Relaxed structures from a DFT study of SiH2Cl adsorbed on Si-terminated C54-TiSi2(111) precovered with 8.8 Si per nm²

They can include metastable forms and reference structures, such as a clean host or a free molecule. Learned potentials proposed many of the starting structures, and made any amorphous part.

A slab (ClH2Si61Ti24), relaxed in rev-vdW-DF2 with the first 30 atoms held:
88
Lattice="11.8869 0 0 -3.2621 11.4608 0 0 0 25" pbc="T T F"
Si 0.07 2.651 6
Si 6.014 2.651 6
Si 2.945 6.471 6
Si 8.889 6.471 6
Si -0.123 10.292 6
Si 5.82 10.292 6
Si 3.042 1.896 6.934
Si 8.986 1.896 6.934
Si -0.026 5.716 6.934
Si 5.917 5.716 6.934
Si 2.849 9.536 6.934
Si 8.792 9.536 6.934
Ti 5.072 0.384 7.256
Ti 11.016 0.384 7.256
Ti 2.004 4.204 7.256
Ti 7.947 4.204 7.256
Ti -1.065 8.024 7.256
Ti 4.879 8.024 7.256
Ti -0.968 3.448 8.19
Ti 4.975 3.448 8.19
Ti 1.907 7.269 8.19
Ti 7.85 7.269 8.19
Ti -1.162 11.089 8.19
Ti 4.782 11.089 8.19
Si 1.062 1.936 8.512
Si 7.005 1.936 8.512
Si 3.937 5.757 8.512
Si 9.88 5.757 8.512
Si 0.868 9.577 8.512
Si 6.812 9.577 8.512
Si 4.015 1.186 9.428
Si 9.958 1.188 9.428
Si 0.947 5.004 9.425
Si 6.891 5.002 9.426
Si -2.118 8.825 9.426
Si 3.824 8.821 9.433
Si 2.915 3.442 9.699
Si 8.858 3.442 9.704
Si -0.157 7.262 9.7
Si 5.793 7.259 9.704
Si 2.713 11.086 9.689
Si 8.665 11.078 9.7
Si -0.039 2.658 10.678
Si 5.905 2.656 10.683
Si 2.836 6.467 10.682
Si 8.778 6.471 10.687
Si -0.236 10.294 10.683
Si 5.723 10.295 10.709
Ti 2.023 1.16 10.99
Ti 7.973 1.157 11.007
Ti -1.045 4.98 10.986
Ti 4.901 4.984 10.99
Ti 1.821 8.787 10.984
Ti 7.776 8.79 10.983
Ti 4.918 0.397 11.925
Ti 10.89 0.4 11.924
Ti 1.861 4.198 11.923
Ti 7.808 4.205 11.935
Ti -1.199 8.029 11.937
Ti 4.733 8.023 11.95
Si 3.669 10.391 12.099
Si 3.921 2.752 12.177
Si 9.874 2.756 12.174
Si 0.856 6.548 12.163
Si 6.801 6.564 12.188
Si -2.215 10.383 12.181
Si 0.961 1.903 13.197
Si 6.887 1.897 13.191
Si 3.833 5.702 13.2
Si 9.778 5.7 13.198
Si 0.783 9.562 13.199
Si 6.85 9.612 13.212
Si 2.632 8.026 13.524
Si 2.862 0.426 13.574
Si 8.839 0.471 13.566
Si 5.747 4.245 13.569
Si -0.191 4.253 13.563
Si 8.625 8.032 13.569
Si 4.672 9.596 14.163
Si 4.796 1.968 14.349
Si 1.741 5.773 14.347
Si -1.32 9.599 14.345
Si 10.757 1.977 14.351
Si 7.69 5.776 14.364
Si 4.612 9.421 16.492
Cl 4.675 7.394 16.939
H 3.346 9.989 17.036
H 5.797 10.08 17.111

A slab (ClH2Si61Ti24), relaxed in rev-vdW-DF2 with the first 30 atoms held:
88
Lattice="11.8869 0 0 -3.2621 11.4608 0 0 0 25" pbc="T T F"
Si 0.07 2.651 6
Si 6.014 2.651 6
Si 2.945 6.471 6
Si 8.889 6.471 6
Si -0.123 10.292 6
Si 5.82 10.292 6
Si 3.042 1.896 6.934
Si 8.986 1.896 6.934
Si -0.026 5.716 6.934
Si 5.917 5.716 6.934
Si 2.849 9.536 6.934
Si 8.792 9.536 6.934
Ti 5.072 0.384 7.256
Ti 11.016 0.384 7.256
Ti 2.004 4.204 7.256
Ti 7.947 4.204 7.256
Ti -1.065 8.024 7.256
Ti 4.879 8.024 7.256
Ti -0.968 3.448 8.19
Ti 4.975 3.448 8.19
Ti 1.907 7.269 8.19
Ti 7.85 7.269 8.19
Ti -1.162 11.089 8.19
Ti 4.782 11.089 8.19
Si 1.062 1.936 8.512
Si 7.005 1.936 8.512
Si 3.937 5.757 8.512
Si 9.88 5.757 8.512
Si 0.868 9.577 8.512
Si 6.812 9.577 8.512
Si 4.016 1.184 9.425
Si 9.96 1.181 9.426
Si 0.95 5.004 9.426
Si 6.892 5.001 9.433
Si -2.123 8.829 9.428
Si 3.821 8.827 9.428
Si 2.912 3.442 9.7
Si 8.861 3.439 9.704
Si -0.154 7.258 9.7
Si 5.781 7.265 9.689
Si 2.721 11.082 9.699
Si 8.664 11.083 9.704
Si 5.904 2.647 10.682
Si -0.04 2.651 10.687
Si 2.833 6.474 10.683
Si 8.791 6.475 10.709
Si -0.232 10.298 10.678
Si 5.711 10.296 10.683
Ti 2.023 1.16 10.986
Ti 7.97 1.163 10.99
Ti -1.042 4.97 10.984
Ti 4.889 4.967 10.984
Ti 1.829 8.8 10.99
Ti 7.779 8.798 11.007
Ti 4.929 0.378 11.923
Ti 10.877 0.385 11.935
Ti 1.869 4.209 11.937
Ti -1.19 8.041 11.924
Ti 4.724 8.038 11.925
Ti 7.801 4.203 11.951
Si 6.738 6.57 12.1
Si 3.925 2.727 12.163
Si 9.869 2.744 12.188
Si 0.854 6.563 12.18
Si -2.207 10.396 12.174
Si 3.728 10.392 12.177
Si 0.96 1.88 13.198
Si 6.902 1.882 13.2
Si 3.852 5.742 13.199
Si 9.919 5.793 13.213
Si 0.767 9.544 13.197
Si 6.693 9.538 13.19
Si 5.699 4.206 13.523
Si 2.878 0.432 13.563
Si 8.815 0.425 13.569
Si -0.193 4.212 13.569
Si 2.668 8.067 13.574
Si 8.645 8.111 13.565
Si 7.741 5.776 14.163
Si 4.809 1.953 14.347
Si 1.748 5.779 14.345
Si 4.603 9.608 14.349
Si 10.759 1.956 14.363
Si -1.324 9.617 14.35
Si 7.664 5.615 16.494
Cl 7.728 3.592 16.956
H 6.392 6.183 17.023
H 8.842 6.283 17.117

A slab (ClH2Si61Ti24), relaxed in rev-vdW-DF2 with the first 30 atoms held:
88
Lattice="11.8869 0 0 -3.2621 11.4608 0 0 0 25" pbc="T T F"
Si 0.07 2.651 6
Si 6.014 2.651 6
Si 2.945 6.471 6
Si 8.889 6.471 6
Si -0.123 10.292 6
Si 5.82 10.292 6
Si 3.042 1.896 6.934
Si 8.986 1.896 6.934
Si -0.026 5.716 6.934
Si 5.917 5.716 6.934
Si 2.849 9.536 6.934
Si 8.792 9.536 6.934
Ti 5.072 0.384 7.256
Ti 11.016 0.384 7.256
Ti 2.004 4.204 7.256
Ti 7.947 4.204 7.256
Ti -1.065 8.024 7.256
Ti 4.879 8.024 7.256
Ti -0.968 3.448 8.19
Ti 4.975 3.448 8.19
Ti 1.907 7.269 8.19
Ti 7.85 7.269 8.19
Ti -1.162 11.089 8.19
Ti 4.782 11.089 8.19
Si 1.062 1.936 8.512
Si 7.005 1.936 8.512
Si 3.937 5.757 8.512
Si 9.88 5.757 8.512
Si 0.868 9.577 8.512
Si 6.812 9.577 8.512
Si 4.014 1.186 9.428
Si 9.958 1.188 9.428
Si 0.947 5.003 9.425
Si 6.892 5.002 9.426
Si -2.12 8.824 9.427
Si 3.825 8.821 9.432
Si 2.915 3.441 9.699
Si 8.858 3.442 9.704
Si -0.157 7.261 9.699
Si 5.793 7.259 9.703
Si 2.714 11.085 9.69
Si 8.665 11.078 9.7
Si -0.039 2.657 10.678
Si 5.905 2.657 10.682
Si 2.835 6.467 10.68
Si 8.779 6.472 10.687
Si -0.236 10.294 10.684
Si 5.719 10.295 10.711
Ti 2.024 1.16 10.991
Ti 7.972 1.159 11.004
Ti -1.045 4.979 10.986
Ti 4.901 4.984 10.987
Ti 1.821 8.787 10.98
Ti 7.774 8.791 10.989
Ti 4.918 0.397 11.925
Ti 10.891 0.399 11.923
Ti 1.861 4.198 11.924
Ti 7.808 4.204 11.936
Ti -1.198 8.03 11.937
Ti 4.732 8.021 11.95
Si 3.671 10.391 12.112
Si 3.923 2.751 12.175
Si 9.874 2.754 12.175
Si 0.855 6.548 12.162
Si 6.802 6.563 12.185
Si -2.214 10.384 12.185
Si 0.961 1.899 13.198
Si 6.885 1.889 13.192
Si 3.833 5.7 13.196
Si 9.783 5.701 13.2
Si 0.787 9.564 13.2
Si 6.866 9.624 13.232
Si 2.626 8.02 13.51
Si 2.866 0.426 13.579
Si 8.84 0.471 13.554
Si -0.192 4.248 13.562
Si 5.743 4.24 13.564
Si 8.629 8.028 13.567
Si 4.68 9.582 14.161
Si 4.795 1.967 14.348
Si 1.741 5.772 14.346
Si -1.315 9.597 14.348
Si 10.757 1.975 14.354
Si 7.692 5.772 14.359
Si 4.335 9.642 16.475
Cl 2.535 10.619 16.809
H 4.227 8.263 17.03
H 5.413 10.412 17.158

A slab (ClH2Si61Ti24), relaxed in rev-vdW-DF2 with the first 30 atoms held:
88
Lattice="11.8869 0 0 -3.2621 11.4608 0 0 0 25" pbc="T T F"
Si 0.07 2.651 6
Si 6.014 2.651 6
Si 2.945 6.471 6
Si 8.889 6.471 6
Si -0.123 10.292 6
Si 5.82 10.292 6
Si 3.042 1.896 6.934
Si 8.986 1.896 6.934
Si -0.026 5.716 6.934
Si 5.917 5.716 6.934
Si 2.849 9.536 6.934
Si 8.792 9.536 6.934
Ti 5.072 0.384 7.256
Ti 11.016 0.384 7.256
Ti 2.004 4.204 7.256
Ti 7.947 4.204 7.256
Ti -1.065 8.024 7.256
Ti 4.879 8.024 7.256
Ti -0.968 3.448 8.19
Ti 4.975 3.448 8.19
Ti 1.907 7.269 8.19
Ti 7.85 7.269 8.19
Ti -1.162 11.089 8.19
Ti 4.782 11.089 8.19
Si 1.062 1.936 8.512
Si 7.005 1.936 8.512
Si 3.937 5.757 8.512
Si 9.88 5.757 8.512
Si 0.868 9.577 8.512
Si 6.812 9.577 8.512
Si 4.015 1.186 9.428
Si 9.958 1.188 9.428
Si 0.947 5.004 9.425
Si 6.891 5.002 9.426
Si -2.118 8.824 9.426
Si 3.824 8.821 9.433
Si 2.915 3.442 9.699
Si 8.858 3.442 9.704
Si -0.156 7.262 9.7
Si 5.793 7.259 9.704
Si 2.713 11.086 9.689
Si 8.665 11.078 9.7
Si -0.039 2.658 10.678
Si 5.905 2.656 10.683
Si 2.836 6.467 10.682
Si 8.778 6.47 10.687
Si -0.236 10.294 10.683
Si 5.723 10.295 10.709
Ti 2.023 1.16 10.99
Ti 7.973 1.157 11.007
Ti -1.045 4.98 10.986
Ti 4.902 4.984 10.99
Ti 1.821 8.787 10.985
Ti 7.776 8.79 10.983
Ti 4.918 0.397 11.925
Ti 10.89 0.4 11.924
Ti 1.861 4.198 11.924
Ti 7.808 4.205 11.934
Ti -1.199 8.029 11.937
Ti 4.733 8.024 11.95
Si 3.669 10.391 12.098
Si 3.922 2.752 12.177
Si 9.874 2.756 12.174
Si 0.856 6.548 12.164
Si 6.801 6.564 12.188
Si -2.215 10.383 12.18
Si 0.961 1.903 13.197
Si 6.887 1.897 13.191
Si 3.834 5.703 13.2
Si 9.779 5.7 13.198
Si 0.783 9.562 13.199
Si 6.848 9.611 13.21
Si 2.633 8.027 13.525
Si 2.862 0.427 13.574
Si 8.839 0.47 13.567
Si 5.747 4.245 13.569
Si -0.19 4.253 13.563
Si 8.625 8.032 13.569
Si 4.671 9.596 14.164
Si 4.796 1.968 14.349
Si 1.741 5.774 14.347
Si -1.321 9.599 14.345
Si 10.757 1.976 14.35
Si 7.691 5.776 14.363
Si 4.644 9.399 16.492
Cl 4.736 7.368 16.915
H 3.381 9.946 17.063
H 5.832 10.064 17.101

A slab (ClH2Si61Ti24), relaxed in rev-vdW-DF2 with the first 30 atoms held:
88
Lattice="11.8869 0 0 -3.2621 11.4608 0 0 0 25" pbc="T T F"
Si 0.07 2.651 6
Si 6.014 2.651 6
Si 2.945 6.471 6
Si 8.889 6.471 6
Si -0.123 10.292 6
Si 5.82 10.292 6
Si 3.042 1.896 6.934
Si 8.986 1.896 6.934
Si -0.026 5.716 6.934
Si 5.917 5.716 6.934
Si 2.849 9.536 6.934
Si 8.792 9.536 6.934
Ti 5.072 0.384 7.256
Ti 11.016 0.384 7.256
Ti 2.004 4.204 7.256
Ti 7.947 4.204 7.256
Ti -1.065 8.024 7.256
Ti 4.879 8.024 7.256
Ti -0.968 3.448 8.19
Ti 4.975 3.448 8.19
Ti 1.907 7.269 8.19
Ti 7.85 7.269 8.19
Ti -1.162 11.089 8.19
Ti 4.782 11.089 8.19
Si 1.062 1.936 8.512
Si 7.005 1.936 8.512
Si 3.937 5.757 8.512
Si 9.88 5.757 8.512
Si 0.868 9.577 8.512
Si 6.812 9.577 8.512
Si 4.014 1.188 9.427
Si 9.958 1.186 9.428
Si 0.949 5.001 9.427
Si 6.891 5.004 9.425
Si -2.12 8.822 9.433
Si 3.825 8.824 9.426
Si 2.915 3.442 9.704
Si 8.858 3.442 9.7
Si -0.15 7.259 9.703
Si 5.787 7.262 9.7
Si 2.721 11.078 9.7
Si 8.657 11.086 9.69
Si -0.039 2.656 10.683
Si 5.905 2.658 10.678
Si 2.835 6.471 10.687
Si 8.777 6.467 10.68
Si -0.222 10.296 10.711
Si 5.707 10.294 10.682
Ti 2.029 1.159 11.005
Ti 7.966 1.159 10.99
Ti -1.042 4.984 10.989
Ti 4.898 4.98 10.986
Ti 1.832 8.791 10.985
Ti 7.766 8.788 10.987
Ti 4.948 0.399 11.924
Ti 10.861 0.396 11.926
Ti 1.865 4.205 11.936
Ti 7.804 4.199 11.925
Ti -1.212 8.02 11.947
Ti 4.744 8.029 11.937
Si -2.27 10.393 12.107
Si 9.865 2.75 12.176
Si 3.932 2.755 12.175
Si 6.798 6.548 12.164
Si 0.858 6.565 12.185
Si 3.729 10.383 12.182
Si 0.945 1.89 13.191
Si 6.902 1.901 13.197
Si 3.837 5.703 13.2
Si 9.776 5.702 13.197
Si 0.905 9.613 13.218
Si 6.722 9.562 13.197
Si 8.576 8.029 13.528
Si 8.805 0.427 13.574
Si 2.899 0.469 13.559
Si -0.199 4.241 13.566
Si 5.748 4.247 13.562
Si 2.684 8.035 13.569
Si -1.279 9.579 14.162
Si 10.742 1.965 14.349
Si 7.684 5.77 14.345
Si 4.621 9.601 14.349
Si 4.812 1.974 14.355
Si 1.746 5.776 14.359
Si -1.391 9.626 16.495
H -2.552 10.454 16.929
H -1.488 8.244 17.048
Cl 0.351 10.504 17.204
